Relaxed point defects in Sb3AsTe6 (P21/m)

Each is one defect in a periodic cell, named by the atoms that it adds and removes. Nearby atoms may have rearranged, and its site needn't be the most stable one. Unless it was free, the lattice is the bulk crystal's, which may come from another functional.

One interstitial K atom (As6KSb18Te36, charge +1), loosely relaxed in r2SCAN+rVV10:
61
Lattice="0 -12.5867 0 -13.1552 0 0.2349 4.7847 0 -12.2627" pbc="T T T"
As 1.922 -3.17 -12.082
As 1.917 -11.527 -12.038
As 1.857 -7.364 -11.896
Te 3.64 -5.338 -11.458
Te 3.592 -1.107 -11.457
Te -3.465 -11.57 -11.389
Te 3.633 -9.531 -11.404
Te -3.548 -7.326 -11.389
Te -3.456 -3.156 -11.409
Sb -1.377 -1.059 -10.571
Sb -1.491 -9.374 -10.53
Sb -1.465 -5.305 -10.533
Te 0.583 -11.381 -9.787
Te 0.638 -3.298 -9.814
Te 0.611 -7.343 -9.573
Te -6.189 -11.548 -9.125
Te -6.269 -7.397 -9.076
Te -6.169 -3.245 -9.137
Sb -8.891 -11.543 -8.418
Sb -9.006 -7.368 -8.389
Sb -8.875 -3.207 -8.409
K 1.413 -1.04 -7.628
Te -2.843 -9.478 -7.453
Te -2.834 -5.288 -7.469
Te -2.606 -1.063 -7.461
Sb -5.587 -1.09 -6.974
Sb -5.782 -9.467 -6.872
Sb -5.761 -5.3 -6.882
Te -8.927 -9.5 -6.396
Te -8.906 -5.293 -6.391
Te -8.586 -1.132 -6.367
Te 0.58 -7.352 -5.588
Te 0.53 -11.359 -5.501
Te 0.587 -3.34 -5.491
Sb -2.6 -7.38 -5.272
Sb -2.559 -3.214 -5.251
Sb -2.586 -11.552 -5.225
Te -5.513 -3.164 -4.75
Te -5.553 -11.63 -4.74
Te -5.547 -7.388 -4.694
Sb 0.566 -1.11 -3.593
Sb 0.52 -9.373 -3.472
Sb 0.521 -5.411 -3.463
Te -2.21 -1.09 -3.066
Te -2.286 -9.437 -3.027
Te -2.286 -5.291 -3.044
Te -9.199 -9.508 -2.61
Te -9.232 -5.281 -2.613
Te -9.174 -1.11 -2.644
Sb -7.099 -11.584 -1.778
Sb -7.165 -7.382 -1.77
Sb -7.1 -3.204 -1.791
Te -5.085 -9.444 -0.888
Te -5.051 -5.32 -0.878
Te -5.02 -1.105 -0.946
Te -12.085 -11.54 -0.685
Te -12.123 -3.105 -0.696
Te -12.103 -7.328 -0.576
As -10.32 -1.104 -0.262
As -10.321 -9.546 -0.22
As -10.35 -5.258 -0.221

One interstitial K atom (As6KSb18Te36, charge -1), relaxed in r2SCAN+rVV10:
61
Lattice="0 -12.5867 0 -13.1552 0 0.2349 4.7847 0 -12.2627" pbc="T T T"
As 1.96 -11.767 -11.893
As 2.014 -7.361 -11.892
As 1.893 -3.211 -11.933
Te -3.548 -11.526 -11.424
Te -3.474 -7.368 -11.424
Te -3.465 -3.16 -11.416
Te 3.58 -5.232 -11.296
Te 3.609 -1.134 -11.318
Te 3.799 -9.24 -10.989
Sb -1.437 -9.52 -10.549
Sb -1.427 -5.233 -10.511
Sb -1.482 -0.981 -10.532
Te 0.583 -7.464 -9.704
Te 0.53 -3.024 -9.696
Te 0.653 -11.593 -9.624
Te -6.261 -11.471 -9.074
Te -6.14 -7.247 -9.057
Te -6.202 -3.034 -9.069
Sb -8.889 -7.404 -8.515
Sb -9.032 -11.488 -8.447
Sb -8.843 -3.053 -8.149
K 1.72 -5.253 -7.65
Te -2.529 -5.21 -7.453
Te -2.82 -9.385 -7.434
Te -2.783 -0.979 -7.442
Sb -5.745 -9.377 -6.867
Sb -5.609 -5.163 -6.888
Sb -5.714 -0.944 -6.831
Te -8.905 -9.397 -6.452
Te -8.824 -0.89 -6.288
Te -8.44 -5.036 -6.088
Te 0.62 -11.509 -5.599
Te 0.647 -2.969 -5.55
Te 0.602 -7.479 -5.53
Sb -2.529 -11.49 -5.246
Sb -2.5 -7.305 -5.221
Sb -2.471 -3.085 -5.231
Te -5.477 -11.438 -4.677
Te -5.463 -7.249 -4.706
Te -5.397 -3.051 -4.662
Sb 0.711 -5.27 -3.625
Sb 0.63 -9.548 -3.487
Sb 0.639 -0.969 -3.507
Te -2.081 -5.183 -3.052
Te -2.167 -9.417 -2.997
Te -2.173 -1.006 -3.039
Te -9.165 -9.428 -2.618
Te -9.096 -5.235 -2.614
Te -9.167 -1.07 -2.599
Sb -7.129 -11.517 -1.779
Sb -7.005 -7.315 -1.769
Sb -6.98 -3.093 -1.787
Te -5.018 -9.487 -0.874
Te -4.994 -5.27 -0.902
Te -4.997 -1.029 -0.867
Te -12.058 -7.278 -0.758
Te -12.079 -3.156 -0.767
Te -12.138 -11.523 -0.655
As -10.336 -9.381 -0.264
As -10.25 -5.241 -0.262
As -10.381 -1.102 -0.245
